Relaxed surfaces of Sb2Sn2Na4IBr (R3m)

Miller indices refer to the conventional cell with roughly a = 4.2 Å, c = 56.0 Å. A slab's termination, or an adsorbate's site, needn't be the most stable one. Unless it was free, the lattice is the bulk crystal's, which may come from another functional.

A (0001) slab (2 Br, 2 I, 8 Na, 4 Sb and 4 Sn atoms), relaxed in r2SCAN+rVV10 with the first 10 atoms held:
20
Lattice="4.2832 0 0 0 7.4187 0 0 0 33.985" pbc="T T F"
Sb 0 0 12.895
Sb 2.142 3.709 12.895
Sn 0 2.473 14.37
Sn 2.142 6.182 14.37
Na 2.142 1.236 16.716
Na 0 4.946 16.716
I 0 0 18.623
I 2.142 3.709 18.623
Na 0 2.473 20.577
Na 2.142 6.182 20.577
Na 0 0.015 7.971
Br 0 2.481 9.028
Br 2.142 6.129 9.027
Na 2.142 1.344 10.681
Na 0 4.834 10.694
Sb 2.142 1.204 22.696
Sb 0 4.985 22.835
Sn 2.142 3.665 24.19
Sn 0 0.046 24.271
Na 0 2.517 26.141

A (11-20) slab (5 Br, 5 I, 20 Na, 10 Sb and 10 Sn atoms), relaxed in r2SCAN+rVV10 with the first 10 atoms held:
50
Lattice="7.4187 0 0 2.4729 19.165 0 0 0 23.3864" pbc="T T F"
Sb 7.419 0.031 11.693
Sn 2.473 1.506 11.693
Na 4.946 3.852 11.693
I 7.419 5.759 11.693
Na 2.473 7.713 11.693
Sb 4.946 9.882 11.693
Sn 7.419 11.357 11.693
Na 2.473 13.711 11.693
Br 4.946 15.335 11.693
Na 7.419 17.017 11.693
Na 6.438 3.039 6.688
Na 4.125 12.915 6.752
I 7.45 5.885 6.916
Sb 7.152 0.041 7.225
Sb 4.667 9.881 7.226
Br 5.086 15.451 7.32
Na 2.532 7.581 7.448
Na 7.497 16.926 7.596
Sn 1.877 1.531 8.176
Sn 6.825 11.329 8.204
Na 6.134 7.729 9.237
Na 3.627 17.061 9.323
Na 1.148 4.309 9.381
I 3.83 5.694 9.439
Sb 6.266 19.104 9.55
Sn 6.216 1.58 9.578
Sb 1.326 9.737 9.558
Sn 3.717 11.414 9.58
Na 6.197 14.053 9.583
Br 8.724 15.335 9.608
Sn 6.216 1.58 13.808
Sb 1.326 9.737 13.828
Sn 3.717 11.414 13.806
Na 6.197 14.053 13.804
Br 8.724 15.335 13.778
Sb 6.266 19.104 13.836
I 3.83 5.694 13.947
Na 1.148 4.309 14.005
Na 6.134 7.729 14.149
Na 3.627 17.061 14.063
Sn 1.877 1.531 15.211
Sn 6.825 11.329 15.183
Na 7.497 16.926 15.79
Na 2.532 7.581 15.938
Br 5.086 15.451 16.066
Sb 7.152 0.041 16.162
Sb 4.667 9.881 16.161
I 7.45 5.885 16.47
Na 4.125 12.915 16.635
Na 6.438 3.039 16.698

A (0001) slab (1 Br, 1 I, 4 Na, 2 Sb and 2 Sn atoms), relaxed in r2SCAN+rVV10 with the first 4 atoms held:
10
Lattice="4.2832 0 0 -2.1416 3.7093 0 0 0 31.6314" pbc="T T F"
Sb 0 0 12.895
Sn 0 2.473 14.37
Na 2.142 1.236 16.716
I 0 0 18.623
Na 0 0 7.452
Br 0 2.473 8.987
Na 2.142 1.236 10.822
Na 0 2.473 20.658
Sb 2.142 1.236 22.74
Sn 0 0 24.325

A (0001) slab (1 Br, 1 I, 4 Na, 2 Sb and 2 Sn atoms), relaxed in r2SCAN+rVV10 with the first 4 atoms held:
10
Lattice="4.2832 0 0 -2.1416 3.7093 0 0 0 31.6314" pbc="T T F"
Sb 0 0 12.895
Sn 0 2.473 14.37
Na 2.142 1.236 16.716
I 0 0 18.623
Na 0 0 7.4
Br 0 2.473 8.976
Na 2.142 1.236 10.783
Na 0 2.473 20.634
Sb 2.142 1.236 22.68
Sn 0 0 24.142

A (10-17) slab (4 Br, 4 I, 16 Na, 8 Sb and 8 Sn atoms), relaxed in r2SCAN+rVV10 with the first 14 atoms held:
40
Lattice="4.2832 0 0 -2.1416 21.0287 0 0 0 28.1808" pbc="T T F"
Sb 2.142 8.497 11.689
Sn 0 10.351 12.209
Na 2.142 13.005 12.367
Br 0 14.993 12.825
Na 2.142 17.036 13.26
Sb 0 19.53 13.49
Sn 0 0.355 14.01
Na 2.142 3.001 14.171
I 0 5.249 14.513
Na 2.142 7.538 14.836
Sb 0 10.024 15.07
Sn 2.142 11.877 15.589
Na 0 14.531 15.747
Br 2.142 16.52 16.206
I 0.005 1.876 7.396
Na 0.006 20.608 7.716
Na 2.146 4.353 7.96
Sb 0.005 6.895 8.238
Sn 2.146 8.672 8.751
Na 0.003 11.549 9.146
Br 2.144 13.558 9.497
Sb 2.143 18.302 9.673
Na 0.002 15.754 9.92
Na 0.001 1.441 10.531
Sn 0.001 19.922 10.671
I 2.14 3.682 11.054
Na -0.001 6.022 11.329
Na 0 18.476 16.615
Sb 2.141 20.959 16.858
Na 0 4.647 17.505
Sn 2.141 1.754 17.593
I 2.141 6.764 18.086
Na 0 8.933 18.121
Sb 2.141 11.314 18.527
Sn -0.001 13.128 18.576
Na 2.141 15.735 18.979
Br 0 17.631 19.517
Na 2.141 19.599 19.789
Sn 0 2.759 20.075
Sb 2.142 0.933 20.479

A (10-17) slab (4 Br, 4 I, 16 Na, 8 Sb and 8 Sn atoms), relaxed in r2SCAN+rVV10 with the first 14 atoms held:
40
Lattice="4.2832 0 0 -2.1416 21.0287 0 0 0 28.1808" pbc="T T F"
Sb 2.142 8.497 11.689
Sn 0 10.351 12.209
Na 2.142 13.005 12.367
Br 0 14.993 12.825
Na 2.142 17.036 13.26
Sb 0 19.53 13.49
Sn 0 0.355 14.01
Na 2.142 3.001 14.171
I 0 5.249 14.513
Na 2.142 7.538 14.836
Sb 0 10.024 15.07
Sn 2.142 11.877 15.589
Na 0 14.531 15.747
Br 2.142 16.52 16.206
I 0.005 1.852 7.399
Na 0.006 20.573 7.696
Na 2.144 4.318 7.955
Sb 0.001 6.863 8.262
Sn 2.143 8.652 8.743
Na -0.003 11.534 9.145
Br 2.137 13.552 9.491
Sb 2.145 18.282 9.613
Na -0.009 15.73 9.907
Na 0.003 1.407 10.534
Sn 0.004 19.868 10.659
I 2.144 3.649 11.052
Na 0.001 5.994 11.348
Na 0 18.482 16.63
Sb 2.141 20.967 16.865
Na 0 4.639 17.517
Sn 2.141 1.771 17.602
I 2.141 6.772 18.071
Na 0 8.932 18.133
Sb 2.141 11.321 18.523
Sn 0 13.14 18.582
Na 2.141 15.76 18.988
Br 0 17.649 19.524
Na 2.141 19.631 19.804
Sn 0 2.808 20.138
Sb 2.141 0.961 20.479

A (1 0 -1 10) slab (4 Br, 4 I, 16 Na, 8 Sb and 8 Sn atoms), relaxed in r2SCAN+rVV10 with the first 20 atoms held:
40
Lattice="4.2832 0 0 0 22.8074 0 0 0 24.5556" pbc="T T F"
Sb 2.142 3.611 10.527
Na 2.142 8.17 10.529
Na 0 1.118 10.664
Br 0 10.204 10.688
Sb 0 14.789 10.673
Na 0 19.341 10.679
I 2.142 21.614 10.684
Sn 0 5.522 10.766
Na 2.142 12.289 10.814
Sn 2.142 16.699 10.912
Sb 0 5.622 13.644
Na 0 10.181 13.646
I 0 0.818 13.801
Na 2.142 3.129 13.781
Br 2.142 12.215 13.805
Sb 2.142 16.8 13.789
Na 2.142 21.352 13.796
Sn 2.142 7.533 13.883
Na 0 14.3 13.931
Sn 0 18.71 14.029
I 0 19.591 7.418
Sb 0 1.684 7.51
Na 0 6.265 7.522
Na 2.142 17.337 7.544
Na 2.142 21.976 7.525
Sn 2.142 3.54 7.583
Br 2.142 8.284 7.599
Na 0 10.397 7.725
Sb 2.142 12.872 7.653
Sn 0 14.718 7.733
Sn 0 9.178 16.675
Na 2.142 11.933 16.657
Na 0 4.853 16.816
Sn 2.142 20.353 16.833
Na 0 0.376 16.851
Sb 2.142 7.355 16.855
Br 0 13.928 16.924
Na 2.142 15.958 16.885
Sb 0 18.521 17
I 2.142 2.629 17.185

A (10-14) slab (3 Br, 3 I, 12 Na, 6 Sb and 6 Sn atoms), relaxed in r2SCAN+rVV10 with the first 10 atoms held:
30
Lattice="4.2832 0 0 0 19.7928 0 0 0 25.0531" pbc="T T F"
Na 2.142 11.731 11.002
Na 2.142 1.567 11.071
I 0 3.723 11.791
Br 0 13.612 11.793
Na 2.142 5.923 12.501
Na 2.142 15.551 12.57
Sb 0 8.332 13.156
Sb 0 17.969 13.223
Sn 2.142 10.07 13.984
Sn 2.142 19.706 14.051
Na 0 0.378 7.815
I 2.142 2.668 7.99
Na 0 10.949 7.994
Br 2.142 12.832 8.265
Na 0 5.027 8.914
Na 0 15.023 9.14
Sb 2.142 17.502 9.27
Sb 2.142 7.548 9.365
Sn 0 9.1 10.411
Sn 0 18.913 10.555
Na 0 12.83 14.44
Na 0 2.764 14.586
Br 2.142 14.506 15.29
I 2.142 4.644 15.605
Na 0 6.759 15.971
Na 0 16.296 15.965
Sn 0 0.561 16.733
Sn 0 10.794 16.725
Sb 2.142 8.959 16.831
Sb 2.142 18.521 16.879
